Relaxed surfaces of LiMg (Pm-3m)

Miller indices refer to the conventional cell with roughly a = 3.4 Å. A slab's termination, or an adsorbate's site, needn't be the most stable one. Unless it was free, the lattice is the bulk crystal's, which may come from another functional.

A (100) slab (5 Li and 5 Mg atoms), relaxed in r2SCAN with the first 4 atoms held:
10
Lattice="3.431 0 0 0 3.431 0 0 0 29.7595" pbc="T T F"
Mg 1.715 1.715 12.306
Li 0 0 14.022
Mg 1.715 1.715 15.737
Li 0 0 17.453
Li 0 0 7.087
Mg 1.715 1.715 8.93
Li 0 0 10.645
Mg 1.715 1.715 19.132
Li 0 0 20.856
Mg 1.715 1.715 22.498

A (110) slab (6 Li and 6 Mg atoms), relaxed in r2SCAN:
12
Lattice="3.431 0 0 0 4.8522 0 0 0 26.4504" pbc="T T F"
Li 0 0 6.986
Mg 1.715 2.426 7.376
Mg 1.715 0 9.531
Li 0 2.426 9.709
Li 0 0 12.002
Mg 1.715 2.426 12.04
Mg 1.715 0 14.411
Li 0 2.426 14.449
Li 0 0 16.742
Mg 1.715 2.426 16.919
Mg 1.715 0 19.074
Li 0 2.426 19.465

A (310) slab (14 Li and 14 Mg atoms), relaxed in r2SCAN:
28
Lattice="3.431 0 0 0 10.8498 0 0 0 28.4247" pbc="T T F"
Li 0 4.165 7.08
Mg 1.715 9.487 7.308
Li 0 1.096 7.99
Mg 1.715 6.457 8.315
Mg 1.715 3.247 9.364
Li 0 8.629 9.448
Mg 1.715 0.049 10.341
Li 0 5.408 10.473
Li 0 2.155 11.515
Mg 1.715 7.564 11.546
Li 0 9.782 12.547
Mg 1.715 4.314 12.587
Mg 1.715 1.075 13.675
Li 0 6.501 13.675
Li 0 3.264 14.749
Mg 1.715 8.69 14.75
Mg 1.715 5.45 15.838
Li 0 10.832 15.877
Mg 1.715 2.2 16.879
Li 0 7.61 16.909
Li 0 4.357 17.951
Mg 1.715 9.716 18.084
Li 0 1.136 18.977
Mg 1.715 6.518 19.061
Mg 1.715 3.308 20.109
Li 0 8.669 20.435
Mg 1.715 0.278 21.117
Li 0 5.599 21.345

A (211) slab (11 Li and 11 Mg atoms), relaxed in r2SCAN:
22
Lattice="4.8522 0 0 0 5.9427 0 0 0 28.327" pbc="T T F"
Li 0 5.783 7.042
Mg 0 2.787 7.48
Li 2.426 4.025 8.457
Mg 2.426 1.037 8.6
Mg 0 4.969 9.926
Li 0 1.947 10.119
Mg 2.426 3.033 11.314
Li 2.426 0.048 11.374
Li 0 3.956 12.74
Mg 0 0.95 12.81
Li 2.426 1.981 14.163
Mg 2.426 4.952 14.163
Mg 0 3.011 15.517
Li 0 0.006 15.587
Mg 2.426 0.929 17.013
Li 2.426 3.914 16.953
Li 0 2.015 18.208
Mg 0 4.935 18.401
Mg 2.426 2.925 19.727
Li 2.426 5.879 19.87
Mg 0 1.174 20.847
Li 0 4.122 21.285

A (320) slab (15 Li and 15 Mg atoms), relaxed in r2SCAN with the first 12 atoms held:
30
Lattice="3.431 0 0 0 12.3706 0 0 0 28.118" pbc="T T F"
Mg 1.715 9.04 11.442
Li 0 11.419 11.918
Mg 1.715 1.427 12.394
Li 0 3.806 12.87
Mg 1.715 6.185 13.345
Li 0 8.564 13.821
Mg 1.715 10.943 14.297
Li 0 0.952 14.773
Mg 1.715 3.331 15.248
Li 0 5.71 15.724
Mg 1.715 8.088 16.2
Li 0 10.467 16.676
Li 0 12.072 7.136
Mg 1.715 2.165 7.787
Li 0 4.666 7.949
Mg 1.715 7.036 8.749
Li 0 9.501 8.948
Mg 1.715 11.87 9.614
Li 0 1.87 10.112
Mg 1.715 4.246 10.428
Li 0 6.629 11.031
Mg 1.715 0.466 17.258
Li 0 2.9 17.556
Mg 1.715 5.259 18.13
Li 0 7.65 18.48
Mg 1.715 9.994 18.987
Li 0 0.023 19.729
Mg 1.715 2.511 19.844
Li 0 4.893 20.649
Mg 1.715 7.391 20.759

A (210) slab (20 Li and 20 Mg atoms), relaxed in r2SCAN:
40
Lattice="3.431 0 0 0 15.3439 0 0 0 29.6639" pbc="T T F"
Mg 1.715 14.262 7.371
Li 0 1.418 7.739
Li 0 9.01 7.886
Mg 1.715 3.717 8.829
Mg 1.715 11.436 8.799
Li 0 6.184 9.265
Li 0 13.732 9.61
Mg 1.715 0.757 10.185
Mg 1.715 8.472 10.293
Li 0 3.035 11.078
Li 0 10.746 11.095
Mg 1.715 5.409 11.672
Mg 1.715 13.032 11.829
Li 0 0.013 12.522
Li 0 7.679 12.551
Mg 1.715 2.282 13.347
Mg 1.715 9.955 13.328
Li 0 4.618 14.013
Li 0 12.278 14.079
Mg 1.715 6.897 14.82
Mg 1.715 14.585 14.844
Li 0 9.204 15.585
Li 0 1.519 15.651
Mg 1.715 3.855 16.317
Mg 1.715 11.526 16.336
Li 0 6.125 17.142
Li 0 13.802 17.113
Mg 1.715 8.45 17.835
Mg 1.715 0.728 17.992
Li 0 3.103 18.585
Li 0 10.735 18.569
Mg 1.715 13.01 19.371
Mg 1.715 5.381 19.479
Li 0 7.749 20.054
Li 0 15.297 20.398
Mg 1.715 2.42 20.835
Mg 1.715 10.046 20.865
Li 0 12.471 21.778
Li 0 4.719 21.925
Mg 1.715 7.22 22.293

A (210) slab (10 Li and 10 Mg atoms), relaxed in r2SCAN with the first 8 atoms held:
20
Lattice="3.431 0 0 0 7.6719 0 0 0 28.8967" pbc="T T F"
Mg 1.715 5.37 11.763
Li 0 0 12.53
Mg 1.715 2.302 13.298
Li 0 4.603 14.065
Mg 1.715 6.905 14.832
Li 0 1.534 15.599
Mg 1.715 3.836 16.366
Li 0 6.138 17.134
Mg 1.715 6.648 7.335
Li 0 1.472 7.729
Mg 1.715 3.833 8.764
Li 0 6.121 9.561
Mg 1.715 0.804 10.172
Li 0 3.056 11.02
Mg 1.715 0.742 17.979
Li 0 3.067 18.582
Mg 1.715 5.377 19.388
Li 0 7.671 20.404
Mg 1.715 2.483 20.86
Li 0 4.848 21.81
